Relaxed structures from a DFT study of these cases:
- the reaction O-H* + Si(nPr)(OMe)3 → O-Si(nPr)(OMe)2* + MeOH (Si(nPr)(OMe)3 = trimethoxy(propyl)silane) on amorphous SiO2 with 4.1 OH per nm²
- trimethoxy(propyl)silane adsorbed on amorphous SiO2 with 4.1 OH per nm²

They can include metastable forms and reference structures, such as a clean host or a free molecule. Learned potentials proposed many of the starting structures, and made any amorphous part.

A slab (C6H28O63Si30), relaxed in r2SCAN+rVV10 with the first 34 atoms held:
127
Lattice="12.0481 0 0 -0.1842 12.0409 0 0 0 32.5" pbc="T T F"
H 6.495 8.504 6
H 1.397 2.37 6.221
H 5.891 4.253 6.189
H 11.44 11.547 6.236
O 0.269 11.59 6.618
O 0.771 2.226 6.933
O 8.161 3.645 7.092
H 10.634 4.226 7.212
Si 6.606 3.958 7.436
Si 6.571 8.685 7.449
Si 0.771 0.764 7.654
O 7.192 10.182 7.744
H 2.94 4.14 7.884
Si 9.444 3.98 8.027
O 5.941 2.668 8.148
O 7.549 7.546 8.092
O 5.076 8.57 8.086
O 2.237 0.405 8.21
O 6.488 5.182 8.481
O 9.145 0.083 8.704
O 11.695 0.874 8.784
O 9.067 5.368 8.81
O 3.884 10.753 8.875
O 9.703 2.679 8.951
Si 7.654 6.183 8.968
Si 7.948 10.878 9
Si 3.326 0.06 9.346
Si 10.2 1.178 9.301
Si 4.285 9.267 9.312
O 8.806 9.659 9.647
O 2.968 8.441 9.835
O 6.863 11.426 10.101
O 5.329 9.28 10.562
O 2.308 11.819 10.685
Si 3.015 4.291 9.326
O 3.019 5.888 9.446
O 4.472 1.163 9.661
Si 5.365 2.514 9.668
O 4.381 3.743 9.992
O 1.801 3.586 10.141
O 7.325 6.415 10.539
Si 2.852 7.015 10.557
O 6.531 2.624 10.803
O 10.35 1.092 10.902
O 1.402 6.776 11.247
Si 9.194 9.474 11.218
O 11.725 3.268 11.547
O 10.675 10.004 11.515
O 4.135 7.022 11.562
Si 1.291 3.304 11.653
O 9.002 7.959 11.713
Si 7.105 11.489 11.706
O 9.041 3.177 11.781
Si 10.449 2.354 11.924
Si 4.965 8.39 11.905
O 7.964 0.86 12.032
Si 7.607 2.432 12.004
Si 7.662 7.077 11.969
Si 2.009 0.277 12.142
O 8.168 10.354 12.105
O 1.947 1.914 12.214
O 0.338 11.778 12.388
O 6.406 7.984 12.492
O 1.694 4.57 12.621
Si 1.179 6.121 12.717
O 5.862 11.33 12.732
O 3.975 9.25 12.844
Si 11.411 10.583 12.833
O 7.955 6.051 13.177
O 11.725 6.138 13.33
O 2.772 11.62 13.266
O 10.721 1.824 13.414
H 4.231 5.061 13.449
O 0.206 9.319 13.393
O 7.108 2.756 13.508
O 1.973 7.184 13.671
Si 3.373 10.268 13.946
O 10.361 11.242 13.897
H 2.732 3.162 14.392
C 4.666 5.194 14.442
Si 1.173 8.441 14.358
Si 5.948 11.286 14.383
Si 10.288 0.715 14.514
H 5.589 4.611 14.472
H 4.927 6.247 14.562
H 8.027 10.468 14.572
Si 8.28 6.444 14.735
O 8.718 0.958 14.806
Si 11.235 6.556 14.846
O 9.748 7.154 14.76
Si 7.359 1.862 14.868
O 2.288 9.486 14.872
O 7.131 10.283 14.878
O 4.569 10.672 14.938
O 6.195 0.74 14.96
H 7.087 8.328 15.158
H 4.139 2.621 15.263
C 3.261 3.277 15.342
O 7.172 7.393 15.399
O 0.194 7.712 15.429
C 3.705 4.734 15.529
H 2.823 5.384 15.543
O 8.395 5.08 15.622
O 11.161 5.258 15.808
O 11.069 0.908 15.895
H 9.315 4.89 15.885
H -0.002 0.987 15.959
H 7.548 3.712 16.055
H 11.928 4.695 16.055
O 7.229 2.791 16.163
O 1.63 1.119 16.358
H 4.18 4.857 16.509
Si 2.224 2.627 16.711
H 2.837 11.649 16.712
H 1.126 11.187 16.805
O 0.903 3.589 16.935
C 1.848 11.967 17.045
H 5.014 2.646 17.552
H 11.414 2.515 17.845
H 2.043 0.087 18.124
O 3.003 2.564 18.138
C 0.043 3.34 18.069
H 4.491 1.114 18.282
C 4.372 2.201 18.315
H 11.515 4.246 18.251
H 0.64 3.113 18.952
H 4.687 2.558 19.294
